Relaxed surfaces of Li2TiO3 (C2/c)

Miller indices refer to the conventional cell with roughly a = 5.0 Å, b = 8.8 Å, c = 9.7 Å, beta = 100.2°. A slab's termination, or an adsorbate's site, needn't be the most stable one. Unless it was free, the lattice is the bulk crystal's, which may come from another functional.

A (13-3) slab (40 Li, 60 O and 20 Ti atoms), relaxed in r2SCAN:
120
Lattice="8.7461 0 0 -2.868 11.671 0 0 0 23.2055" pbc="T T F"
O 0.735 10.629 7.191
O 6.73 2.317 7.292
O 0.756 4.838 7.255
O 6.723 8.141 7.275
O 3.524 8.163 7.279
Li 8.061 0.79 7.441
Li 5.16 0.93 7.406
O 3.531 2.273 7.367
Li 5.123 3.591 7.439
Li 5.133 6.865 7.379
Li 5.131 9.45 7.422
Li 2.302 0.671 7.451
O 0.745 2.276 7.513
Li -0.639 6.556 7.45
Li 2.157 6.569 7.45
O 0.758 8.08 7.547
Ti 2.222 3.523 7.611
Ti -0.723 3.552 7.6
O 3.514 5.034 7.599
O 6.741 5.056 7.604
Ti -0.72 9.357 7.591
Ti 2.232 9.395 7.585
O -2.018 10.883 7.606
O 3.532 10.907 7.596
O -0.776 9.5 9.443
O 2.288 9.534 9.434
O 8.015 0.592 9.498
Li 3.7 2.139 9.497
O -0.785 3.664 9.457
O 2.275 3.682 9.452
Ti 3.677 5.157 9.47
Ti 6.562 5.163 9.478
O 5.126 6.475 9.461
Ti -2.159 10.965 9.496
Ti 3.689 10.994 9.483
O 2.1 0.656 9.645
O 5.193 0.718 9.622
Li 0.711 2.181 9.631
Li 6.529 2.232 9.575
O 5.127 3.844 9.563
Li 0.755 5.104 9.562
O -0.792 6.511 9.645
O 2.308 6.517 9.641
Li 0.756 7.942 9.56
Li 6.523 8.047 9.584
Li 3.732 8.059 9.576
O 5.13 9.639 9.573
Li 0.769 10.941 9.567
O 3.568 5.152 11.491
O 6.684 5.156 11.481
O -2.041 10.984 11.49
O 3.57 10.995 11.473
Ti 2.173 0.713 11.597
Ti 5.114 0.74 11.606
Li 8.013 0.711 11.595
O 3.642 2.025 11.569
Li -0.695 3.587 11.596
Li 2.199 3.639 11.603
Li 5.093 3.691 11.609
O 0.756 5.253 11.637
Ti -0.716 6.538 11.6
Ti 2.225 6.565 11.608
Li 5.131 6.567 11.611
O 0.757 7.877 11.57
Li -0.632 9.461 11.607
Li 2.162 9.487 11.599
Li 5.138 9.474 11.603
O 0.773 11.071 11.636
O 0.83 2.126 11.714
O 6.46 2.121 11.724
O 3.571 7.965 11.716
O 6.706 7.953 11.732
O 2.09 0.76 13.565
O 5.189 0.766 13.56
Li 3.643 2.173 13.644
O -0.729 3.434 13.642
Li 6.615 5.045 13.631
Li 3.687 5.097 13.574
O -0.795 6.56 13.583
O 2.298 6.622 13.561
Li 0.761 8.008 13.638
O 5.146 9.31 13.633
Li -2.202 10.89 13.629
Li 3.753 10.901 13.622
Li 0.773 11.006 13.646
O 8.018 0.803 13.744
Ti 0.721 2.12 13.736
Ti 6.582 2.114 13.728
O 5.183 3.614 13.748
Li 0.698 5.139 13.709
O 5.129 6.685 13.707
Ti 3.689 7.983 13.709
Ti 6.587 7.955 13.722
O 2.123 3.595 13.753
O -0.758 9.414 13.772
O 2.306 9.448 13.763
O 0.884 2.244 15.607
O 6.403 2.221 15.601
Ti 5.121 3.726 15.605
Ti 2.176 3.755 15.594
O 6.744 8.041 15.609
O 3.548 8.066 15.6
Ti -0.702 9.553 15.621
Ti 2.25 9.591 15.614
O 3.653 5.002 15.692
O 0.772 10.869 15.659
Li 8.011 0.413 15.826
Li 2.241 0.709 15.755
Li 5.037 0.722 15.755
Li -0.725 3.687 15.767
O 0.867 5.005 15.839
Li -0.762 6.347 15.799
Li 5.083 6.488 15.764
Li 2.096 6.607 15.754
Li 5.145 9.499 15.784
O 6.414 4.96 15.913
O -1.994 10.786 15.927
O 3.553 10.808 15.93
O 3.642 2.44 15.95
O 0.795 8.319 16.015

A (101) slab (40 Li, 60 O and 20 Ti atoms), relaxed in r2SCAN:
120
Lattice="8.761 0 0 0 11.6985 0 0 0 23.1514" pbc="T T F"
O 7.987 3.368 7.231
O 5.154 9.217 7.231
O 5.227 0.799 7.349
O 2.018 0.879 7.275
O 7.914 6.648 7.349
O 2.362 6.728 7.275
Li 3.64 2.114 7.427
Li 6.7 5.033 7.439
Li 3.686 5.203 7.42
Li 0.767 5.302 7.395
Li 0.741 7.963 7.427
Li 6.442 10.882 7.439
Li 0.695 11.052 7.42
Li 3.613 11.151 7.395
O 8.028 0.819 7.498
O 5.114 6.668 7.498
Ti 6.543 2.045 7.593
Ti 0.73 2.124 7.576
O 2.02 3.63 7.582
O 5.238 3.567 7.584
Ti 6.599 7.894 7.593
Ti 3.651 7.974 7.576
O 7.904 9.416 7.584
O 2.36 9.479 7.582
O 0.792 2.226 9.432
O 6.488 2.206 9.435
O 3.589 8.076 9.432
O 6.653 8.055 9.435
Li 5.057 0.669 9.473
Li 2.233 0.784 9.549
O 3.629 2.371 9.541
Ti 2.204 3.713 9.467
Ti 5.092 3.675 9.468
Li 8.024 3.659 9.529
O 3.652 4.982 9.477
Li 8.085 6.518 9.473
Li 2.147 6.633 9.549
O 0.751 8.22 9.541
Li 5.117 9.509 9.529
Ti 8.049 9.524 9.468
Ti 2.177 9.563 9.467
O 0.728 10.831 9.477
Li 8.055 0.719 9.607
O 6.477 5.038 9.62
O 0.821 5.102 9.604
Li 5.087 6.568 9.607
O 6.664 10.888 9.62
O 3.56 10.951 9.604
O 2.069 3.703 11.449
O 2.312 9.552 11.449
O 5.115 0.562 11.547
O 5.21 3.688 11.475
O 8.027 6.411 11.547
O 7.932 9.537 11.475
Li 0.702 2.152 11.562
Li 3.678 2.209 11.589
Li 6.571 2.18 11.576
O 8.027 3.799 11.604
Ti 0.73 5.105 11.576
Li 3.641 5.105 11.576
Ti 6.568 5.105 11.576
Li 3.678 8.001 11.562
Li 6.571 8.03 11.576
Li 0.702 8.058 11.589
O 5.115 9.648 11.604
Li 0.739 10.954 11.576
Ti 3.651 10.954 11.576
Ti 6.574 10.954 11.576
O 2.312 0.658 11.702
O 7.932 0.673 11.676
O 2.069 6.507 11.702
O 5.21 6.522 11.676
Li 5.087 3.642 13.544
O 0.821 5.108 13.548
O 6.477 5.171 13.531
Li 8.055 9.491 13.544
O 3.56 10.957 13.548
O 6.664 11.021 13.531
Li 5.117 0.701 13.622
O 0.751 1.989 13.61
Li 2.147 3.577 13.603
Li 8.024 6.55 13.622
O 3.629 7.839 13.61
Li 2.233 9.426 13.603
Ti 2.177 0.647 13.685
Ti 8.049 0.686 13.683
O 3.589 2.134 13.72
O 6.653 2.154 13.717
Li 8.085 3.692 13.678
O 3.652 5.228 13.674
Ti 2.204 6.497 13.685
Ti 5.092 6.535 13.683
O 0.792 7.983 13.72
O 6.488 8.004 13.717
Li 5.057 9.541 13.678
O 0.728 11.077 13.674
O 2.36 0.731 15.57
O 7.904 0.793 15.567
Ti 3.651 2.236 15.575
Ti 6.599 2.316 15.558
O 2.02 6.58 15.57
O 5.238 6.643 15.567
Ti 0.73 8.086 15.575
Ti 6.543 8.165 15.558
Li 0.741 2.247 15.725
O 5.114 3.542 15.654
Li 3.686 5.007 15.731
Li 6.7 5.177 15.713
Li 3.64 8.096 15.725
O 8.028 9.391 15.654
Li 0.695 10.856 15.731
Li 6.442 11.026 15.713
O 7.914 3.562 15.803
Li 0.767 4.908 15.756
O 5.227 9.411 15.803
Li 3.613 10.757 15.756
O 5.154 0.993 15.92
O 2.362 3.482 15.877
O 7.987 6.842 15.92
O 2.018 9.331 15.877
